Relaxed surfaces of BrCuCd26Se26 (F-43m)

Miller indices refer to the conventional cell with roughly a = 18.4 Å. A slab's termination, or an adsorbate's site, needn't be the most stable one. Unless it was free, the lattice is the bulk crystal's, which may come from another functional.

A (110) slab (2 Br, 52 Cd, 2 Cu and 52 Se atoms), relaxed in r2SCAN with the first 36 atoms held:
108
Lattice="12.9815 0 0 0 18.3586 0 0 0 25.3687" pbc="T T F"
Cd 6.491 7.504 11.311
Cd 6.491 13.847 11.449
Se 0 0.038 11.526
Se 4.321 0 11.511
Se 8.66 0 11.511
Cd 6.491 1.523 11.527
Se 4.296 6.113 11.539
Se 8.686 6.113 11.539
Cd 2.074 7.601 11.496
Cd 10.908 7.601 11.496
Se 0 12.239 11.517
Se 4.349 12.245 11.486
Se 8.632 12.245 11.486
Cd 2.172 13.769 11.509
Cd 10.81 13.769 11.509
Cd 2.185 1.578 11.607
Cd 10.797 1.578 11.607
Se 0 5.999 11.688
Se 6.491 3.068 13.681
Se 1.993 3.181 13.681
Se 10.989 3.181 13.681
Cd 4.259 4.511 13.681
Cd 8.723 4.511 13.681
Cu 0 4.59 13.681
Se 2.155 9.141 13.681
Se 10.827 9.141 13.681
Br 6.491 9.179 13.681
Cd 0 10.698 13.681
Cd 4.121 10.855 13.681
Cd 8.86 10.855 13.681
Se 2.164 15.299 13.681
Se 6.491 15.29 13.681
Se 10.817 15.299 13.681
Cd 0 16.84 13.681
Cd 4.337 16.836 13.681
Cd 8.644 16.836 13.681
Se 4.315 6.017 6.999
Se 8.666 6.017 6.999
Se 0 6.062 7.01
Se 0 12.121 6.995
Se 4.506 12.259 7.018
Se 8.475 12.259 7.018
Se 4.334 18.155 6.983
Se 8.647 18.155 6.983
Br 0 0.109 7.326
Cd 6.491 7.26 7.637
Cd 2.238 13.265 7.612
Cd 10.744 13.265 7.612
Cd 6.491 1.062 7.681
Cd 2.172 7.3 7.695
Cd 10.809 7.3 7.695
Cu 6.491 13.259 7.776
Cd 2.497 1.263 7.854
Cd 10.484 1.263 7.854
Cd 0 10.768 9.242
Cd 4.362 10.837 9.166
Cd 8.62 10.837 9.166
Se 6.491 15.188 9.202
Se 6.491 3.068 9.343
Cd 4.348 4.684 9.266
Cd 8.634 4.684 9.266
Cd 0 4.827 9.319
Se 2.193 15.298 9.325
Se 10.789 15.298 9.325
Cd 4.412 16.785 9.309
Cd 8.569 16.785 9.309
Se 2.192 9.246 9.408
Se 6.491 9.219 9.357
Se 10.79 9.246 9.408
Se 2.139 3.179 9.455
Se 10.842 3.179 9.455
Cd 0 16.68 9.546
Se 0 6.094 15.585
Se 0 0.048 15.811
Se 4.305 0.074 15.799
Se 8.677 0.074 15.799
Se 4.292 6.15 15.802
Se 8.689 6.15 15.802
Se 0 12.281 15.821
Cd 6.491 1.591 15.937
Cd 2.137 1.66 15.864
Cd 10.844 1.66 15.864
Se 4.334 12.285 15.864
Se 8.647 12.285 15.864
Cd 2.154 13.857 15.949
Cd 6.491 13.87 15.949
Cd 10.827 13.857 15.949
Cd 2.08 7.66 15.955
Cd 10.902 7.66 15.955
Cd 6.491 7.481 16.227
Cd 0 4.232 17.366
Cd 4.295 4.155 17.497
Cd 8.686 4.155 17.497
Cd 0 10.305 17.507
Cd 4.288 10.269 17.509
Cd 8.694 10.269 17.509
Cd 0 16.449 17.512
Cd 4.317 16.466 17.495
Cd 8.665 16.466 17.495
Se 2.12 2.963 18.161
Se 6.491 2.976 18.179
Se 10.861 2.963 18.161
Se 2.142 9.04 18.203
Se 10.839 9.04 18.203
Se 6.491 9.118 18.236
Se 2.167 15.212 18.199
Se 6.491 15.239 18.187
Se 10.814 15.212 18.199

A (110) slab (2 Br, 52 Cd, 2 Cu and 52 Se atoms), relaxed in r2SCAN:
108
Lattice="12.9815 0 0 0 18.3586 0 0 0 25.6097" pbc="T T F"
Se 2.147 3.039 7.203
Se 6.491 3.017 7.185
Se 10.834 3.039 7.203
Se 2.204 9.234 7.195
Se 6.491 9.194 7.189
Se 10.778 9.234 7.195
Se 2.25 15.248 7.237
Se 10.731 15.248 7.237
Se 6.491 15.09 7.26
Cd 4.343 4.265 7.903
Cd 8.639 4.265 7.903
Cd 0 10.379 7.915
Cd 0 16.205 7.851
Cd 0 4.278 7.974
Cd 4.363 10.474 7.969
Cd 8.618 10.474 7.969
Cd 4.454 16.402 8.018
Cd 8.528 16.402 8.018
Cd 6.491 1.62 9.418
Cd 2.333 1.744 9.446
Cd 10.648 1.744 9.446
Cd 2.175 7.788 9.375
Cd 6.491 7.778 9.38
Cd 10.806 7.788 9.375
Cd 2.264 13.753 9.421
Cd 10.717 13.753 9.421
Cu 6.491 13.989 9.375
Br 0 0.045 9.606
Se 4.326 6.222 9.611
Se 8.655 6.222 9.611
Se 0 6.255 9.645
Se 0 12.357 9.62
Se 4.539 12.463 9.623
Se 8.442 12.463 9.623
Se 4.339 0.066 9.66
Se 8.643 0.066 9.66
Se 6.491 15.297 11.493
Se 6.491 3.143 11.649
Se 2.172 9.272 11.631
Se 6.491 9.271 11.643
Se 10.81 9.272 11.631
Se 2.201 15.357 11.641
Se 10.78 15.357 11.641
Se 2.129 3.137 11.681
Se 10.852 3.137 11.681
Cd 4.321 10.851 11.708
Cd 8.66 10.851 11.708
Cd 4.309 4.67 11.8
Cd 8.672 4.67 11.8
Cd 0 10.802 11.794
Cd 0 4.761 11.881
Cd 4.405 16.876 11.873
Cd 8.577 16.876 11.873
Cd 0 16.704 12.052
Cd 6.491 7.524 13.558
Cd 2.086 7.696 13.737
Cd 10.895 7.696 13.737
Cd 6.491 13.94 13.729
Cd 6.491 1.623 13.815
Cd 2.181 13.849 13.81
Cd 10.8 13.849 13.81
Cd 2.17 1.672 13.902
Cd 10.812 1.672 13.902
Se 4.361 12.317 13.929
Se 8.62 12.317 13.929
Se 0 0.091 13.967
Se 4.319 0.093 13.979
Se 8.663 0.093 13.979
Se 4.289 6.178 13.969
Se 8.692 6.178 13.969
Se 0 12.322 13.961
Se 0 6.118 14.117
Se 2.152 9.246 15.949
Se 10.829 9.246 15.949
Se 6.491 3.177 15.989
Se 1.951 3.283 15.987
Se 11.03 3.283 15.987
Br 6.491 9.225 16.004
Se 2.164 15.401 15.999
Se 6.491 15.435 15.965
Se 10.817 15.401 15.999
Cd 4.226 4.573 16.189
Cd 8.755 4.573 16.189
Cu 0 4.809 16.235
Cd 0 10.8 16.191
Cd 4.158 10.923 16.164
Cd 8.824 10.923 16.164
Cd 0 16.957 16.23
Cd 4.316 16.967 16.235
Cd 8.666 16.967 16.235
Cd 2.127 1.294 17.64
Cd 10.854 1.294 17.64
Cd 2.037 7.223 17.592
Cd 10.945 7.223 17.592
Cd 6.491 13.458 17.635
Cd 6.491 1.2 17.694
Cd 2.148 13.445 17.707
Cd 10.833 13.445 17.707
Cd 6.491 7.026 17.759
Se 0 5.91 18.35
Se 0 0.014 18.42
Se 4.287 0.055 18.415
Se 8.694 0.055 18.415
Se 4.241 6.069 18.372
Se 8.741 6.069 18.372
Se 0 12.197 18.425
Se 4.343 12.218 18.407
Se 8.638 12.218 18.407
